Relaxed structures from a DFT study of the I2 stacking fault on (0001) in a random hcp Ru0.833Rh0.167 alloy

They can include metastable forms and reference structures, such as a clean host or a free molecule. Learned potentials proposed many of the starting structures, and made any amorphous part.

The alloy (Rh12Ru60), relaxed in r2SCAN:
72
Lattice="8.1124 -4.6837 0 0 9.3674 0 -1.3521 -0.7806 12.8948" pbc="T T T"
Ru 4.063 -2.334 1.098
Ru 6.756 -2.326 1.096
Rh 0.015 0.011 1.079
Ru 2.716 -0.001 1.102
Ru 5.405 -0.032 1.111
Ru 4.027 2.343 1.079
Rh 6.759 2.332 1.092
Ru 1.359 2.355 1.088
Ru -0.002 4.671 1.103
Ru 2.688 4.69 1.06
Ru 5.387 4.693 1.083
Ru 1.375 7.028 1.094
Ru 6.764 -3.906 3.241
Ru 2.701 -1.562 3.242
Ru 5.409 -1.559 3.237
Ru 1.344 0.777 3.239
Ru 4.067 0.778 3.218
Ru 6.757 0.778 3.237
Ru -0.002 3.117 3.241
Rh 2.699 3.12 3.216
Ru 5.417 3.123 3.234
Ru 1.338 5.469 3.228
Rh 4.055 5.471 3.23
Ru -0.005 7.805 3.246
Ru 2.701 -0.003 5.325
Ru 5.419 -0.011 5.35
Ru 4.063 -2.331 5.375
Ru 6.756 -2.345 5.353
Ru -0.005 -0.006 5.351
Ru 1.338 2.332 5.363
Rh 4.064 2.338 5.364
Ru 6.765 2.34 5.366
Ru -0.01 4.682 5.353
Rh 2.691 4.697 5.385
Ru 5.416 4.688 5.371
Ru 1.341 7.028 5.353
Ru 6.754 -3.9 7.491
Ru 2.704 -1.569 7.483
Ru 5.42 -1.564 7.504
Rh 1.35 0.775 7.485
Rh 4.068 0.775 7.503
Ru 6.766 0.778 7.503
Ru -0.002 3.126 7.502
Ru 2.704 3.14 7.528
Ru 5.413 3.136 7.516
Ru 1.349 5.468 7.501
Ru 4.06 5.468 7.515
Ru -0.007 7.799 7.478
Ru 4.066 -2.338 9.619
Ru 6.759 -2.344 9.617
Rh -0.003 0 9.639
Ru 2.717 0.009 9.632
Ru 5.414 -0.006 9.637
Ru 1.361 2.342 9.63
Ru 4.057 2.342 9.629
Ru 6.753 2.336 9.625
Ru 0.003 4.68 9.619
Ru 2.7 4.692 9.629
Ru 5.408 4.69 9.623
Rh 1.351 7.025 9.622
Ru 6.783 0.767 11.749
Ru 5.401 3.153 11.746
Ru 6.75 -3.896 11.776
Rh 2.703 -1.576 11.788
Ru 5.444 -1.574 11.761
Ru 1.343 0.788 11.777
Rh 4.056 0.79 11.779
Ru 0.007 3.132 11.753
Ru 2.705 3.144 11.764
Ru 1.336 5.432 11.786
Ru 4.075 5.446 11.761
Ru -0.029 7.792 11.789

The alloy (Rh12Ru60), relaxed in r2SCAN:
72
Lattice="8.1124 -4.6837 0 0 9.3674 0 0 -1.5612 12.8947" pbc="T T T"
Ru 6.731 -3.881 1.008
Ru 2.715 -1.577 1.026
Ru 5.424 -1.559 1.03
Ru 8.096 -1.55 1.005
Rh 1.358 0.793 1.029
Ru 4.067 0.781 1.045
Ru 6.765 0.758 1.022
Ru 2.726 3.137 1.007
Ru 5.399 3.136 1.012
Rh 8.096 3.104 1.027
Ru 1.376 5.436 1.018
Ru 4.047 5.458 1.002
Ru 6.77 -2.325 3.236
Ru 2.7 -0.017 3.234
Ru 5.416 -0.035 3.226
Ru 8.107 0.003 3.242
Rh 4.036 2.323 3.197
Ru 6.793 2.342 3.248
Ru 2.655 4.709 3.227
Rh 5.426 4.7 3.217
Ru 1.361 7.027 3.237
Ru 4.044 -2.324 3.258
Ru 0.006 -0.001 3.263
Ru 1.335 2.349 3.267
Ru 5.415 -3.116 5.398
Ru 8.11 -3.126 5.377
Ru 1.349 -0.784 5.375
Ru 4.056 -0.781 5.359
Ru 6.764 -0.789 5.379
Ru 2.7 1.553 5.38
Rh 5.412 1.559 5.371
Ru 1.35 3.903 5.38
Rh 4.051 3.916 5.39
Ru 6.761 3.909 5.376
Ru 0.001 6.243 5.389
Ru 2.697 6.241 5.372
Ru 8.099 -4.685 7.495
Ru 4.054 -2.355 7.496
Ru 6.769 -2.347 7.501
Rh 2.697 -0.003 7.495
Rh 5.422 -0.002 7.518
Ru 1.351 2.343 7.504
Ru 4.052 2.359 7.532
Ru 6.763 2.356 7.521
Ru 0.006 4.677 7.498
Ru 2.701 4.678 7.509
Ru 5.411 4.683 7.521
Ru 1.344 7.016 7.474
Ru 5.423 -3.118 9.64
Ru 4.071 -0.772 9.643
Ru 0 1.564 9.644
Ru 5.409 1.57 9.644
Ru 8.1 1.556 9.647
Ru 1.352 3.897 9.646
Ru 6.757 3.91 9.646
Rh 2.699 6.239 9.624
Rh 1.344 -0.779 9.652
Ru 6.77 -0.786 9.654
Ru 2.713 1.569 9.664
Ru 4.053 3.906 9.661
Ru 8.107 -4.686 11.786
Rh 4.051 -2.346 11.779
Ru 6.77 -2.346 11.769
Ru 2.699 0 11.769
Rh 5.418 0.009 11.781
Ru 1.353 2.339 11.768
Ru 4.057 2.348 11.769
Ru 6.762 2.352 11.768
Ru 0.006 4.675 11.755
Ru 2.695 4.682 11.787
Ru 5.411 4.683 11.76
Ru 1.349 7.021 11.775

The alloy (Rh12Ru60), relaxed in r2SCAN:
72
Lattice="8.1124 -4.6837 0 0 9.3674 0 1.3521 -0.7806 12.8928" pbc="T T T"
Ru 6.748 -3.896 1.027
Ru 5.41 -1.559 1.022
Ru 8.108 -1.563 1.019
Rh 1.355 0.783 1.025
Ru 4.059 0.786 1.043
Ru 6.76 0.773 1.026
Ru 2.713 3.127 1.011
Ru 5.406 3.134 1.029
Rh 8.106 3.115 1.017
Ru 1.353 5.455 1.026
Ru 4.053 5.466 1.009
Ru 2.709 7.799 1.026
Rh 5.413 -3.097 3.166
Ru 8.116 -3.123 3.175
Ru 4.052 -0.754 3.165
Ru 6.766 -0.756 3.168
Ru 8.119 1.547 3.153
Ru 2.702 1.555 3.163
Ru 5.407 1.553 3.158
Ru 1.33 3.905 3.155
Rh 4.037 3.886 3.182
Ru 6.792 3.893 3.16
Ru 2.679 6.261 3.16
Ru 1.357 8.582 3.202
Ru 8.134 -4.661 5.391
Ru 6.788 -2.323 5.399
Ru 2.691 -0.015 5.368
Ru 5.404 -0.037 5.356
Ru 8.136 -0.022 5.37
Ru 1.345 2.346 5.398
Ru 4.036 2.324 5.379
Rh 6.763 2.342 5.363
Ru 2.684 4.688 5.397
Rh 5.408 4.689 5.38
Ru 1.378 7.028 5.394
Ru 4.036 7.03 5.392
Ru 6.759 -3.903 7.531
Ru 5.404 -1.569 7.518
Ru 8.119 -1.563 7.53
Ru 1.347 0.776 7.525
Rh 4.054 0.782 7.517
Rh 6.773 0.782 7.523
Ru 2.708 3.124 7.527
Ru 5.409 3.135 7.539
Ru 8.111 3.131 7.535
Ru 1.352 5.454 7.531
Ru 4.052 5.462 7.518
Ru 2.699 7.805 7.511
Ru 8.108 -4.678 9.649
Ru 6.773 -2.34 9.635
Ru 1.353 2.343 9.644
Ru 2.704 4.674 9.649
Ru 1.338 7.014 9.647
Rh 4.056 7.014 9.643
Rh 2.698 0.002 9.662
Ru 5.429 0.004 9.658
Ru 8.117 -0.008 9.652
Ru 6.758 2.349 9.652
Ru 4.07 2.354 9.665
Ru 5.406 4.679 9.652
Rh 5.403 -1.564 11.798
Ru 8.125 -1.569 11.796
Ru 1.339 0.779 11.799
Ru 4.047 0.788 11.782
Rh 6.773 0.796 11.797
Ru 2.703 3.118 11.792
Ru 5.406 3.135 11.794
Ru 8.112 3.138 11.777
Ru 1.359 5.452 11.778
Ru 4.05 5.452 11.805
Ru 6.76 5.463 11.785
Ru 2.693 7.801 11.793

The alloy (Rh12Ru60), relaxed in r2SCAN:
72
Lattice="8.1124 -4.6837 0 0 9.3674 0 -1.3521 0.7806 12.8941" pbc="T T T"
Ru 6.749 -3.896 1.032
Ru 5.416 -1.559 1.04
Rh 1.36 0.785 1.049
Ru -0.006 3.124 1.048
Ru 2.716 3.127 1.023
Ru 5.404 3.133 1.039
Ru 1.355 5.453 1.049
Ru 4.054 5.461 1.014
Rh -0.007 7.794 1.041
Ru 4.065 0.787 1.075
Ru 6.761 0.766 1.058
Ru 2.712 7.795 1.056
Rh 5.405 -3.115 3.164
Ru 4.059 -0.778 3.168
Ru 6.762 -0.777 3.168
Ru 0.005 1.556 3.173
Ru 2.707 1.563 3.179
Ru 5.419 1.559 3.164
Ru 1.355 3.896 3.165
Rh 4.053 3.903 3.168
Ru 6.768 3.903 3.175
Ru -0.003 6.238 3.17
Ru 2.697 6.249 3.159
Ru 1.348 8.584 3.183
Ru 6.81 -3.899 5.321
Ru 2.695 -1.543 5.289
Ru 5.426 -1.526 5.327
Ru 4.052 0.749 5.309
Ru 1.363 0.772 5.303
Ru 6.767 0.758 5.307
Ru -0.003 3.132 5.28
Ru 2.662 3.112 5.311
Rh 5.433 3.115 5.323
Ru 1.334 5.466 5.304
Rh 4.041 5.481 5.343
Ru 0.028 7.817 5.314
Ru 4.061 -2.344 7.549
Ru 6.721 -2.343 7.522
Ru 2.709 -0.018 7.528
Ru 5.416 -0.022 7.527
Rh 4.064 2.345 7.52
Ru 6.776 2.327 7.549
Rh 1.35 2.351 7.508
Ru -0.007 4.705 7.545
Ru 2.703 4.716 7.534
Ru 1.341 7.017 7.516
Ru -0.038 9.341 7.494
Ru 5.415 4.711 7.555
Ru 5.405 -3.114 9.674
Ru 4.061 -0.772 9.666
Ru 6.761 -0.784 9.673
Rh -0.005 1.562 9.672
Ru 2.717 1.567 9.661
Ru 5.409 1.559 9.676
Ru 1.358 3.908 9.673
Ru 4.053 3.908 9.669
Ru 6.75 3.896 9.667
Ru 0.002 6.237 9.675
Ru 2.698 6.244 9.679
Rh 1.352 8.582 9.665
Ru 4.053 -2.339 11.786
Ru 6.755 -2.343 11.799
Rh 2.699 0.001 11.819
Ru 5.421 -0.006 11.79
Ru 1.344 2.346 11.796
Ru 6.767 2.329 11.783
Rh 4.065 2.352 11.805
Ru -0.002 4.678 11.797
Ru 2.699 4.692 11.791
Ru 5.409 4.693 11.784
Ru 1.34 7.019 11.806
Ru -0.012 9.362 11.799

The alloy (Rh12Ru60), relaxed in r2SCAN:
72
Lattice="8.1124 -4.6837 0 0 9.3674 0 0 1.5612 12.8943" pbc="T T T"
Ru 5.41 -1.552 1.047
Ru 8.104 -1.558 1.05
Ru 2.707 3.123 1.027
Ru 5.407 3.133 1.044
Ru 1.352 5.457 1.048
Ru 4.049 5.47 1.021
Ru 6.752 5.475 1.031
Rh 1.356 0.784 1.051
Ru 4.059 0.786 1.079
Ru 6.763 0.769 1.052
Rh 0.001 7.799 1.054
Ru 2.711 7.802 1.067
Ru 4.054 -0.778 3.193
Ru 6.768 -0.777 3.196
Ru 0.009 1.555 3.201
Ru 2.698 1.557 3.2
Ru 5.419 1.552 3.175
Ru 8.105 1.55 3.2
Ru 1.35 3.895 3.19
Rh 4.047 3.897 3.161
Ru 6.771 3.902 3.19
Ru 2.686 6.253 3.179
Rh 5.41 6.254 3.174
Ru 1.352 8.584 3.217
Ru 5.414 -1.555 5.321
Ru 8.111 -1.568 5.311
Ru 1.35 0.774 5.314
Ru 4.057 0.779 5.3
Ru 6.765 0.773 5.306
Ru 2.701 3.114 5.323
Rh 5.41 3.119 5.316
Ru 1.347 5.463 5.306
Rh 4.051 5.472 5.327
Ru 6.764 5.472 5.318
Ru 0.007 7.8 5.318
Ru 2.698 7.809 5.313
Ru 8.082 -3.139 7.443
Ru 4.065 -0.806 7.434
Ru 1.346 3.929 7.427
Ru 6.767 -0.801 7.462
Rh 5.421 1.544 7.472
Rh 2.706 1.563 7.461
Ru 4.032 3.918 7.499
Ru 6.791 3.929 7.456
Ru 0.02 6.245 7.451
Ru 2.686 6.246 7.464
Ru 5.424 6.247 7.468
Ru 1.339 8.569 7.464
Ru 6.736 -2.334 9.677
Rh 2.703 -0.024 9.662
Ru 5.437 -0.006 9.666
Ru 8.093 0.017 9.687
Ru 6.782 2.335 9.683
Rh 1.336 2.355 9.671
Ru 4.08 2.393 9.656
Ru 2.726 4.699 9.673
Ru 5.407 4.704 9.669
Ru 8.09 4.67 9.671
Ru 1.345 7.004 9.682
Ru 4.061 7.011 9.685
Ru 5.407 -1.559 11.815
Ru 1.347 0.777 11.807
Rh 4.052 0.781 11.82
Ru 6.767 0.775 11.815
Ru 0 3.124 11.816
Ru 2.701 3.122 11.804
Rh 5.414 3.13 11.819
Ru 1.349 5.459 11.827
Ru 4.053 5.475 11.818
Ru 6.766 5.472 11.819
Ru 0.003 7.804 11.812
Ru 2.697 7.805 11.825

The alloy (Rh12Ru60), relaxed in r2SCAN:
72
Lattice="8.1124 -4.6837 0 0 9.3674 0 1.3521 0.7806 12.895" pbc="T T T"
Ru 4.055 5.469 1.046
Ru 5.416 -1.557 1.069
Ru 8.11 -1.559 1.077
Rh 1.359 0.781 1.062
Ru 4.063 0.784 1.09
Ru 6.763 0.772 1.064
Ru 2.714 3.123 1.06
Ru 5.404 3.13 1.069
Rh 8.112 3.115 1.065
Ru 1.349 5.462 1.074
Ru 6.752 5.471 1.06
Ru 2.71 7.808 1.078
Ru 8.121 -3.124 3.198
Ru 4.056 -0.775 3.195
Ru 6.769 -0.773 3.195
Ru 2.701 1.557 3.206
Ru 5.421 1.552 3.181
Ru 8.108 1.554 3.208
Ru 1.351 3.902 3.189
Rh 4.05 3.9 3.175
Ru 6.775 3.904 3.198
Ru 2.686 6.257 3.178
Rh 5.414 6.258 3.192
Ru 1.352 8.585 3.214
Ru 8.107 -1.566 5.336
Ru 1.348 0.774 5.323
Ru 4.054 0.776 5.308
Ru 6.77 0.767 5.324
Ru 2.69 3.112 5.337
Rh 5.412 3.117 5.33
Ru 8.122 3.12 5.338
Ru 1.342 5.46 5.337
Rh 4.044 5.477 5.344
Ru 6.769 5.473 5.348
Ru 2.696 7.811 5.335
Ru 5.414 -1.55 5.351
Ru 4.049 -0.784 7.448
Ru 1.347 8.581 7.45
Ru 8.108 -3.122 7.451
Ru 6.766 -0.783 7.464
Rh 2.7 1.552 7.464
Rh 5.417 1.558 7.465
Ru 8.115 1.556 7.466
Ru 1.347 3.901 7.45
Ru 4.056 3.916 7.482
Ru 6.759 3.911 7.461
Ru 2.698 6.241 7.455
Ru 5.405 6.246 7.471
Ru 5.427 -1.565 9.583
Ru 8.103 -1.544 9.598
Rh 1.333 0.783 9.618
Ru 4.076 0.777 9.639
Ru 6.778 0.762 9.592
Ru 5.391 3.133 9.612
Ru 8.089 3.11 9.578
Ru 2.714 3.155 9.603
Ru 4.061 5.441 9.599
Ru 1.341 5.455 9.6
Ru 6.741 5.456 9.604
Rh 2.707 7.799 9.613
Ru 6.775 -2.357 11.822
Ru 2.719 0.004 11.792
Rh 5.4 -0.009 11.814
Ru 8.137 -0.013 11.824
Ru 1.336 2.354 11.834
Ru 4.039 2.361 11.808
Rh 6.774 2.358 11.819
Ru 2.709 4.684 11.829
Ru 5.402 4.703 11.808
Ru 8.113 4.707 11.827
Ru 1.364 7.008 11.821
Ru 4.047 7.011 11.846

The alloy (Rh12Ru60), relaxed in r2SCAN:
72
Lattice="8.1123 -4.6836 0 0 9.3673 0 -1.3521 -0.7806 12.8956" pbc="T T T"
Ru 6.766 -2.354 1.095
Ru 4.104 -2.34 1.09
Ru -0.012 0.015 1.109
Ru 2.693 0.038 1.059
Ru 5.425 0.005 1.113
Ru 1.34 2.328 1.101
Ru 4.071 2.317 1.073
Ru 6.742 2.338 1.105
Ru -0.008 4.67 1.108
Rh 2.706 4.667 1.088
Ru 5.412 4.688 1.096
Rh 1.33 7.038 1.059
Ru 6.757 -3.902 3.243
Rh 2.696 -1.57 3.217
Ru 5.419 -1.564 3.227
Ru 1.345 0.78 3.237
Rh 4.059 0.783 3.234
Ru 6.764 0.779 3.237
Ru -0.002 3.12 3.236
Ru 2.707 3.12 3.24
Ru 5.405 3.131 3.239
Ru 1.346 5.463 3.24
Ru 4.06 5.465 3.224
Ru -0.01 7.805 3.228
Ru 1.35 2.34 5.342
Ru 2.707 4.67 5.335
Rh 4.064 -2.339 5.376
Ru 6.763 -2.342 5.354
Ru -0.008 0.001 5.357
Ru 2.702 0.013 5.385
Ru 5.415 -0.001 5.368
Ru 4.061 2.344 5.358
Ru 6.749 2.341 5.352
Ru -0.004 4.671 5.352
Ru 5.408 4.677 5.363
Rh 1.338 7.028 5.368
Ru 6.762 -3.898 7.49
Ru 2.707 -1.554 7.522
Ru 5.416 -1.558 7.512
Ru 1.35 0.776 7.474
Ru 4.067 0.783 7.504
Ru 6.754 0.778 7.499
Ru -0.016 3.114 7.489
Rh 2.715 3.115 7.489
Ru 5.419 3.122 7.508
Rh 1.351 5.465 7.515
Ru 4.066 5.47 7.511
Ru -0.011 7.811 7.499
Ru 4.061 -2.339 9.612
Ru 6.752 -2.34 9.622
Rh 0 -0.006 9.627
Ru 2.714 -0.001 9.615
Ru 5.41 -0.002 9.62
Rh 1.356 2.35 9.627
Ru 4.061 2.345 9.636
Ru 6.76 2.335 9.62
Ru -0.008 4.683 9.641
Ru 2.713 4.687 9.642
Ru 5.406 4.687 9.621
Ru 1.347 7.028 9.632
Ru 1.353 5.456 11.743
Ru 6.752 -3.912 11.766
Rh 2.687 -1.561 11.774
Rh 5.419 -1.558 11.787
Ru 1.353 0.788 11.803
Ru 4.06 0.813 11.752
Ru 6.769 0.794 11.759
Ru -0.001 3.126 11.764
Ru 2.717 3.122 11.782
Ru 5.411 3.12 11.752
Ru 4.047 5.436 11.771
Ru -0.011 7.809 11.78

The alloy (Rh12Ru60), relaxed in r2SCAN:
72
Lattice="8.1123 -4.6836 0 0 9.3673 0 0 -1.5612 12.8942" pbc="T T T"
Ru 6.774 -3.899 1.002
Rh 2.68 -1.556 1.042
Ru 5.443 -1.57 1.037
Ru 8.109 -1.571 1.03
Ru 1.344 0.794 1.011
Ru 4.055 0.818 1.023
Ru 6.762 0.798 1.012
Ru 2.693 3.111 1.022
Ru 5.422 3.112 1.025
Ru 8.105 3.115 1.018
Ru 1.326 5.447 1.008
Rh 4.064 5.443 1.023
Rh 4.059 -2.328 3.21
Ru 6.79 -2.347 3.22
Rh 5.412 0.014 3.235
Ru 1.343 2.344 3.246
Ru 4.05 2.353 3.225
Ru 6.775 2.358 3.246
Ru 5.426 4.644 3.24
Ru 2.689 4.658 3.233
Ru 1.32 7.03 3.22
Ru 0.002 -0.005 3.25
Ru 2.683 0.027 3.255
Ru 0.023 4.682 3.255
Rh 5.412 -3.117 5.375
Ru 1.347 -0.782 5.375
Ru 4.058 -0.772 5.396
Ru 6.764 -0.781 5.386
Ru 0.001 1.562 5.387
Ru 2.709 1.561 5.373
Ru 5.413 1.564 5.381
Ru 8.106 1.561 5.383
Ru 1.356 3.895 5.375
Ru 4.058 3.896 5.357
Ru 6.761 3.901 5.387
Rh 2.693 6.246 5.374
Ru 4.054 -2.338 7.532
Ru 6.763 -2.34 7.513
Ru 0.001 0 7.492
Ru 2.702 -0.01 7.485
Ru 5.416 -0.001 7.504
Ru 8.104 -0.006 7.505
Ru 1.336 2.33 7.492
Rh 4.068 2.336 7.497
Ru 6.77 2.341 7.507
Rh 2.703 4.684 7.521
Ru 5.415 4.687 7.517
Ru 1.341 7.026 7.5
Ru 5.411 -3.121 9.618
Ru 8.101 -3.116 9.64
Rh 1.348 -0.789 9.641
Ru 4.069 -0.78 9.636
Ru 6.762 -0.777 9.636
Rh 2.709 1.569 9.648
Ru 6.752 3.908 9.649
Ru 2.697 6.245 9.648
Ru 5.42 1.561 9.662
Ru 8.11 1.556 9.65
Ru 1.344 3.905 9.658
Ru 4.062 3.91 9.668
Rh 4.051 -2.345 11.771
Rh 6.763 -2.339 11.776
Ru 0.007 -0.006 11.773
Ru 2.705 0.003 11.792
Ru 5.409 0.01 11.766
Ru 8.108 0.003 11.773
Ru 1.358 2.338 11.771
Ru 4.059 2.34 11.779
Ru 6.76 2.342 11.762
Ru 2.699 4.68 11.756
Ru 5.407 4.684 11.772
Ru 1.343 7.024 11.776

The alloy (Rh12Ru60), relaxed in r2SCAN:
72
Lattice="8.1123 -4.6836 0 0 9.3673 0 1.3521 -0.7806 12.8942" pbc="T T T"
Ru 6.767 -3.899 1.017
Ru 5.417 -1.55 1.037
Ru 8.111 -1.562 1.027
Ru 1.349 0.776 1.026
Ru 4.059 0.786 1.017
Ru 6.76 0.781 1.029
Ru 2.709 3.118 1.023
Ru 5.411 3.122 1.014
Ru 8.103 3.123 1.019
Ru 1.345 5.458 1.014
Rh 4.054 5.465 1.029
Rh 2.696 7.808 1.034
Ru 8.117 -3.125 3.139
Ru 5.432 -3.137 3.16
Rh 4.053 -0.787 3.187
Ru 6.786 -0.797 3.156
Ru 2.686 1.581 3.161
Rh 5.411 1.582 3.169
Ru 8.118 1.561 3.157
Ru 1.352 3.906 3.166
Ru 4.043 3.92 3.178
Ru 6.766 3.93 3.159
Ru 2.667 6.213 3.179
Ru 1.316 8.597 3.182
Rh 6.766 -2.343 5.366
Ru 2.692 0.021 5.394
Ru 5.417 0.023 5.405
Ru 8.118 0.011 5.388
Ru 1.38 2.343 5.398
Ru 4.038 2.339 5.377
Ru 6.784 2.334 5.384
Ru 2.677 4.662 5.373
Ru 5.436 4.652 5.357
Ru 8.128 4.661 5.394
Ru 1.345 7.022 5.386
Rh 4.047 7.024 5.37
Ru 6.762 -3.895 7.535
Ru 5.409 -1.56 7.536
Ru 8.114 -1.56 7.527
Ru 1.352 0.779 7.519
Ru 4.053 0.775 7.508
Ru 6.771 0.782 7.525
Ru 2.697 3.114 7.529
Rh 5.415 3.12 7.512
Ru 8.118 3.121 7.534
Ru 1.347 5.462 7.531
Rh 4.056 5.466 7.527
Ru 2.698 7.807 7.521
Ru 6.764 -2.342 9.628
Ru 5.423 -0.001 9.635
Ru 8.115 -0.001 9.64
Ru 1.342 2.348 9.638
Ru 8.104 4.686 9.649
Ru 1.35 7.022 9.648
Rh 2.703 -0.01 9.654
Rh 4.063 2.346 9.663
Ru 6.774 2.342 9.657
Ru 2.696 4.681 9.66
Ru 5.417 4.687 9.68
Ru 4.051 7.023 9.655
Rh 5.399 -1.561 11.775
Rh 8.118 -1.558 11.789
Ru 1.358 0.778 11.801
Ru 4.056 0.785 11.815
Ru 6.762 0.799 11.787
Ru 2.707 3.118 11.812
Ru 5.413 3.122 11.797
Ru 8.114 3.122 11.794
Ru 1.348 5.47 11.794
Ru 4.046 5.458 11.763
Ru 6.761 5.463 11.786
Ru 2.688 7.804 11.796

The alloy (Rh12Ru60), relaxed in r2SCAN:
72
Lattice="8.1123 -4.6836 0 0 9.3673 0 -1.3521 0.7806 12.8935" pbc="T T T"
Ru 6.771 -3.899 1.043
Ru 4.064 0.788 1.02
Ru 6.765 0.782 1.044
Ru 5.416 3.121 1.037
Ru 1.342 5.455 1.044
Rh 4.057 5.462 1.042
Ru -0.011 7.809 1.048
Rh 2.694 7.807 1.036
Ru 5.425 -1.555 1.054
Ru 1.348 0.778 1.05
Ru 0.004 3.122 1.058
Ru 2.708 3.115 1.051
Rh 4.047 -0.782 3.173
Ru 6.774 -0.784 3.166
Ru 0 1.564 3.164
Ru 2.702 1.559 3.166
Rh 5.412 1.565 3.17
Ru 1.355 3.9 3.165
Ru 4.06 3.908 3.172
Ru 6.759 3.908 3.165
Ru 0.003 6.244 3.166
Ru 2.703 6.24 3.186
Ru 5.412 6.241 3.172
Ru 1.342 8.584 3.172
Rh 5.444 -1.571 5.335
Ru 1.342 0.798 5.309
Ru 4.055 0.823 5.334
Ru 6.79 0.789 5.321
Ru 0.028 3.133 5.305
Ru 2.697 3.112 5.293
Ru 5.411 3.134 5.324
Ru 1.344 5.444 5.285
Ru 4.052 5.435 5.304
Ru 6.764 5.449 5.296
Ru -0.023 7.827 5.294
Rh 2.684 7.799 5.336
Ru 6.75 -2.344 7.537
Ru -0.01 0.005 7.512
Ru 2.718 0.025 7.531
Ru 5.4 0.002 7.532
Ru 1.349 2.312 7.511
Ru 4.065 2.318 7.541
Ru 6.742 2.339 7.543
Ru -0.045 4.678 7.522
Rh 2.72 4.683 7.506
Ru 5.424 4.68 7.533
Rh 1.337 7.031 7.525
Ru 4.08 -2.337 7.554
Ru 5.405 -3.12 9.675
Ru 4.052 -0.781 9.656
Ru 6.754 -0.776 9.661
Rh 0 1.555 9.672
Ru 2.709 1.562 9.662
Ru 5.41 1.563 9.671
Rh 1.358 3.906 9.673
Ru 4.061 3.908 9.681
Ru 6.757 3.902 9.672
Ru -0.005 6.239 9.675
Ru 2.706 6.246 9.678
Ru 1.344 8.584 9.671
Ru 6.766 -2.344 11.805
Rh 2.694 0 11.787
Rh 5.418 0.002 11.789
Ru 1.349 2.349 11.826
Ru 4.058 2.361 11.794
Ru 6.759 2.35 11.796
Ru 0.007 4.678 11.811
Ru 2.706 4.687 11.8
Ru 5.408 4.684 11.792
Ru 1.346 7.014 11.772
Ru 4.054 7.017 11.79
Ru -0.02 9.367 11.792

The alloy (Rh12Ru60), relaxed in r2SCAN:
72
Lattice="8.1123 -4.6836 0 0 9.3673 0 0 1.5612 12.8928" pbc="T T T"
Ru 4.06 0.797 1.038
Ru 6.759 0.788 1.046
Ru 5.412 3.12 1.03
Ru 8.101 3.127 1.05
Ru 1.34 5.451 1.049
Rh 4.056 5.461 1.049
Ru 6.771 5.471 1.049
Rh 2.688 7.809 1.047
Ru 5.427 -1.553 1.066
Ru 1.348 0.786 1.05
Ru 0.012 3.121 1.057
Ru 2.705 3.115 1.051
Ru 8.11 -3.123 3.191
Rh 4.047 -0.786 3.168
Ru 6.786 -0.786 3.185
Ru 2.693 1.565 3.192
Rh 5.415 1.568 3.188
Ru 1.355 3.899 3.19
Ru 4.054 3.907 3.203
Ru 6.761 3.91 3.191
Ru 0.007 6.241 3.191
Ru 2.7 6.233 3.198
Ru 5.413 6.234 3.186
Ru 1.333 8.588 3.192
Rh 5.412 -1.56 5.321
Ru 1.345 0.78 5.309
Ru 4.057 0.789 5.33
Ru 6.763 0.783 5.31
Ru 0.011 3.121 5.314
Ru 2.705 3.123 5.305
Ru 5.411 3.125 5.32
Ru 8.106 3.123 5.306
Ru 1.353 5.452 5.318
Ru 4.058 5.458 5.302
Ru 6.761 5.464 5.313
Rh 2.69 7.806 5.326
Ru 8.111 -3.126 7.433
Ru 2.7 1.548 7.439
Ru 5.414 1.551 7.447
Ru 8.1 1.553 7.44
Ru 1.308 3.895 7.443
Ru 6.772 -0.773 7.472
Ru 4.071 -0.748 7.483
Rh 4.071 3.882 7.467
Ru 6.776 3.904 7.453
Ru 5.43 6.241 7.465
Rh 2.694 6.255 7.475
Ru 1.33 8.611 7.479
Ru 6.735 -2.338 9.693
Ru 2.701 -0.026 9.651
Ru 5.406 -0.014 9.651
Ru 8.092 0.012 9.656
Rh 1.352 2.329 9.668
Ru 4.078 2.333 9.67
Ru 6.766 2.358 9.672
Rh 2.708 4.687 9.676
Ru 5.431 4.697 9.674
Ru 8.11 4.66 9.684
Ru 1.33 7.043 9.696
Ru 4.079 7.039 9.688
Ru 5.407 -1.563 11.819
Ru 1.339 0.781 11.817
Rh 4.049 0.78 11.803
Rh 6.773 0.782 11.82
Ru 0.007 3.122 11.819
Ru 2.704 3.123 11.83
Ru 5.408 3.133 11.81
Ru 8.108 3.127 11.825
Ru 1.361 5.457 11.821
Ru 4.059 5.464 11.813
Ru 6.761 5.465 11.821
Ru 2.7 7.8 11.799
